Relaxed structures from a DFT study of the 180° domain wall on (11-20) in R3c LiNb0.636Ta0.364O3

They can include metastable forms and reference structures, such as a clean host or a free molecule. Learned potentials proposed many of the starting structures, and made any amorphous part.

The alloy with the wall at one place (Li44Nb28O132Ta16), relaxed in r2SCAN+rVV10:
220
Lattice="9.2064 2.9537 0 -9.2064 5.9074 0 4.5969 1.4806 28.1204" pbc="T T T"
O -1.544 2.263 0.304
O 3.053 4.877 0.339
O -6.155 5.219 0.302
O -1.544 7.844 0.344
O 3.15 2.041 0.636
O -1.454 5 0.63
Nb 1.801 0.587 1.279
Nb -2.813 3.546 1.28
Ta 4.138 3.539 1.258
Li 0.192 3.57 1.315
Li 7.097 3.591 1.304
Li -4.428 6.527 1.314
Nb -0.481 6.486 1.269
Li 2.48 6.543 1.299
O 5.453 4.99 1.948
O 0.859 7.945 1.948
O 5.44 2.286 2.214
O 0.84 5.233 2.219
O 0.869 1.931 2.261
O -3.736 4.886 2.256
O -1.431 3.398 2.829
O -6.032 6.352 2.834
O 3.167 3.767 2.934
O -1.436 6.714 2.927
O 7.765 3.507 3.179
O 3.156 6.466 3.184
Nb -0.523 2.071 3.835
Li 2.482 2.08 3.818
Nb -5.127 5.025 3.843
Li -2.123 5.029 3.833
Ta 1.821 4.994 3.841
Li 0.194 7.955 3.834
Li 4.795 4.998 3.852
Ta -2.794 7.964 3.852
O 0.877 3.489 4.498
O -3.728 6.445 4.495
O 0.878 0.771 4.736
O -3.725 3.729 4.732
O 5.492 3.397 4.844
O 0.884 6.345 4.852
O 3.181 4.878 5.407
O -1.425 7.831 5.398
O -1.415 2.259 5.48
O -6.022 5.213 5.486
O 3.179 2.018 5.727
O -1.421 4.971 5.732
Nb 1.761 0.596 6.389
Li 0.158 3.538 6.387
Nb 4.086 3.524 6.397
Li 7.062 3.547 6.388
Nb -2.839 3.551 6.389
Li -4.425 6.504 6.395
Ta -0.492 6.485 6.375
Li 2.496 6.497 6.394
O 5.487 4.981 7.055
O 0.873 7.929 7.056
O 5.478 2.264 7.313
O 0.868 5.216 7.312
O 0.88 1.928 7.376
O -3.722 4.881 7.375
O -1.415 3.4 7.96
O 3.18 3.736 8.04
O -6.027 6.356 7.955
O -1.425 6.7 8.037
O 7.777 3.498 8.293
O 3.182 6.451 8.285
Li 4.781 5.016 8.943
Nb -0.536 2.067 8.953
Li 2.477 2.062 8.957
Nb -5.144 5.027 8.95
Li -2.125 5.021 8.95
Nb 1.778 5.014 8.961
Ta -2.791 7.948 8.954
Li 0.189 7.976 8.958
O 0.882 3.498 9.613
O -3.724 6.439 9.608
O 10.096 3.738 9.851
O 0.875 6.354 9.948
O 5.49 6.683 9.852
O 5.484 3.389 9.957
O 3.184 4.881 10.511
O -1.423 7.823 10.512
O 7.783 5.206 10.599
O 3.178 8.154 10.595
O 3.186 2.018 10.847
O -1.42 4.97 10.851
Ta 4.11 3.543 11.485
Li 7.103 3.537 11.504
Li 0.165 3.553 11.521
Nb 10.979 3.56 11.513
Li -4.451 6.5 11.498
Ta -0.497 6.487 11.522
Li 2.492 6.495 11.507
Nb 6.378 6.506 11.497
O 5.476 4.979 12.165
O 0.86 7.936 12.163
O 5.472 2.271 12.43
O 0.871 5.235 12.421
O 0.877 1.934 12.485
O -3.731 4.884 12.495
O -1.421 3.397 13.063
O 3.169 3.745 13.149
O -6.023 6.348 13.057
O -1.44 6.691 13.163
O 7.776 3.5 13.402
O 3.168 6.452 13.4
Li 2.465 2.044 14.06
Li -2.117 4.996 14.059
Ta 1.828 4.995 14.066
Li 4.814 5.036 14.071
Nb 8.674 5.019 14.073
Nb -2.814 7.959 14.066
Li 0.195 7.995 14.076
Ta 4.101 7.965 14.058
O 0.86 3.508 14.716
O -3.751 6.464 14.725
O 10.079 3.759 14.966
O 5.471 6.719 14.968
O 5.472 3.4 15.075
O 0.873 6.347 15.069
O 3.162 4.89 15.627
O -1.436 7.846 15.636
O 7.74 5.234 15.693
O 3.144 8.185 15.689
O 3.155 2.037 15.948
O -1.454 4.988 15.948
Ta 4.122 3.53 16.612
Nb 11.016 3.541 16.628
Li 0.16 3.584 16.584
Li 7.12 3.577 16.584
Li -4.464 6.537 16.612
Nb -0.483 6.483 16.579
Li 2.504 6.531 16.582
Nb 6.39 6.522 16.66
O 5.434 5.004 17.264
O 0.842 7.957 17.266
O 5.342 2.269 17.595
O 9.951 4.894 17.554
O 0.735 5.213 17.601
O 5.339 7.848 17.564
O 3.061 3.717 18.232
O 7.662 6.331 18.198
O -1.538 6.666 18.227
O 3.068 9.29 18.198
O 7.571 3.599 18.531
O 2.96 6.553 18.535
Li 3.622 2.063 19.201
Li -0.968 5.02 19.187
Ta 1.976 5.042 19.156
Li 5.926 5.023 19.218
Nb 8.902 5.047 19.169
Ta -2.606 7.981 19.153
Li 1.304 7.971 19.213
Nb 4.27 8.012 19.214
O 0.659 3.6 19.838
O -3.936 6.562 19.837
O 5.28 3.36 20.105
O 0.668 6.308 20.113
O 9.854 3.709 20.167
O 5.24 6.663 20.163
O 7.541 5.195 20.727
O 2.936 8.158 20.735
O 2.942 4.833 20.827
O -1.653 7.797 20.821
O 2.95 2.132 21.069
O -1.658 5.083 21.057
Li 1.346 3.598 21.74
Nb 4.323 3.604 21.723
Li 8.198 3.568 21.721
Ta 11.203 3.609 21.74
Li 3.624 6.511 21.716
Nb 6.642 6.544 21.723
Li -3.251 6.55 21.739
Nb -0.285 6.555 21.753
O 5.237 5.098 22.4
O 0.651 8.051 22.404
O 9.847 4.852 22.639
O 5.24 7.815 22.638
O 5.223 2.243 22.731
O 0.616 5.194 22.73
O 2.916 3.715 23.293
O -1.686 6.675 23.281
O 7.54 6.34 23.372
O 2.939 9.285 23.384
O 7.544 3.625 23.611
O 2.943 6.571 23.618
Li 3.622 2.114 24.27
Ta 6.597 2.132 24.272
Li 5.929 5.046 24.296
Li -0.968 5.077 24.285
Nb 2.025 5.071 24.27
Nb 8.923 5.062 24.309
Li 1.336 7.994 24.311
Nb 4.333 8.03 24.275
O 0.642 3.605 24.948
O -3.951 6.565 24.95
O 5.248 3.36 25.191
O 0.643 6.317 25.196
O 9.847 3.724 25.291
O 5.241 6.684 25.293
O 7.547 5.185 25.846
O 2.971 4.837 25.912
O -1.638 7.795 25.906
O 2.941 8.142 25.858
O 12.166 5.085 26.177
O 7.56 8.035 26.177
Li 1.313 3.532 26.815
Li 8.204 3.542 26.803
Li -3.249 6.489 26.822
Nb -0.322 6.533 26.846
Li 3.605 6.505 26.796
Ta 6.585 6.53 26.844
Nb 2.007 9.476 26.845
Ta 4.271 3.569 26.861
O 5.271 5.078 27.479
O 0.665 8.03 27.485
O 5.356 2.231 27.773
O 9.97 4.861 27.823
O 0.758 5.182 27.776
O 5.371 7.81 27.822
